Relaxed crystal structures

Ca2PtCd (Fm-3m), relaxed in r2SCAN:
{"group": "Fm-3m", "cell": {"a": 7.22}, "sites": [["Ca", "8c", 0.25, 0.25, 0.25], ["Pt", "4a", 0, 0, 0], ["Cd", "4b", 0.5, 0.5, 0.5]]}

Ca2PtZn (Fm-3m), relaxed in r2SCAN:
{"group": "Fm-3m", "cell": {"a": 7.069}, "sites": [["Ca", "8c", 0.25, 0.25, 0.25], ["Pt", "4a", 0, 0, 0], ["Zn", "4b", 0.5, 0.5, 0.5]]}

Ca2PtAg (Fm-3m), relaxed in r2SCAN:
{"group": "Fm-3m", "cell": {"a": 7.117}, "sites": [["Ca", "8c", 0.25, 0.25, 0.25], ["Pt", "4a", 0, 0, 0], ["Ag", "4b", 0.5, 0.5, 0.5]]}

Ba3CaPt2 (R3m), relaxed in r2SCAN:
{"group": "R3m", "cell": {"a": 4.531, "c": 42.392}, "sites": [["Pt", "3a", 0, 0, 0], ["Pt", "3a", 0, 0, 0.5153], ["Ba", "3a", 0, 0, 0.3741], ["Ba", "3a", 0, 0, 0.142], ["Ba", "3a", 0, 0, 0.8889], ["Ca", "3a", 0, 0, 0.6374]]}

Ba3CaPt (R3m), relaxed in r2SCAN:
{"group": "R3m", "cell": {"a": 4.495, "c": 42.901}, "sites": [["Pt", "3a", 0, 0, 0], ["Ba", "3a", 0, 0, 0.3737], ["Ca", "3a", 0, 0, 0.1232], ["Ba", "3a", 0, 0, 0.8673], ["Ba", "3a", 0, 0, 0.6266]]}

BaCa3Pt (Pm-3m), relaxed in r2SCAN:
{"group": "Pm-3m", "cell": {"a": 5.752}, "sites": [["Ba", "1a", 0, 0, 0], ["Pt", "1b", 0.5, 0.5, 0.5], ["Ca", "3c", 0, 0.5, 0.5]]}

SrCa3Pt (Pm-3m), relaxed in r2SCAN:
{"group": "Pm-3m", "cell": {"a": 5.716}, "sites": [["Sr", "1a", 0, 0, 0], ["Pt", "1b", 0.5, 0.5, 0.5], ["Ca", "3c", 0, 0.5, 0.5]]}

Sr3CaPt (Pm-3m), relaxed in r2SCAN:
{"group": "Pm-3m", "cell": {"a": 5.997}, "sites": [["Ca", "1a", 0, 0, 0], ["Pt", "1b", 0.5, 0.5, 0.5], ["Sr", "3c", 0, 0.5, 0.5]]}

SrCa3Pt (Cmmm), relaxed in r2SCAN:
{"group": "Cmmm", "cell": {"a": 10.743, "b": 15.599, "c": 4.216}, "sites": [["Ca", "2a", 0, 0, 0], ["Ca", "2c", 0.5, 0, 0.5], ["Ca", "8q", 0.2132, 0.1208, 0.5], ["Pt", "4g", 0.2891, 0, 0], ["Sr", "4i", 0, 0.2955, 0]]}

SrCa3Pt (I4mm), relaxed in r2SCAN:
{"group": "I4mm", "cell": {"a": 5.697, "c": 11.776}, "sites": [["Pt", "2a", 0, 0, 0], ["Sr", "2a", 0, 0, 0.2515], ["Ca", "2a", 0, 0, 0.7635], ["Ca", "4b", 0, 0.5, 0.0072]]}

SrCa3Pt (Amm2), relaxed in r2SCAN:
{"group": "Amm2", "cell": {"a": 4.231, "b": 8.219, "c": 11.124}, "sites": [["Pt", "2a", 0, 0, 0], ["Sr", "2a", 0, 0, 0.2651], ["Ca", "2a", 0, 0, 0.7492], ["Ca", "4e", 0.5, 0.2304, 0.006]]}
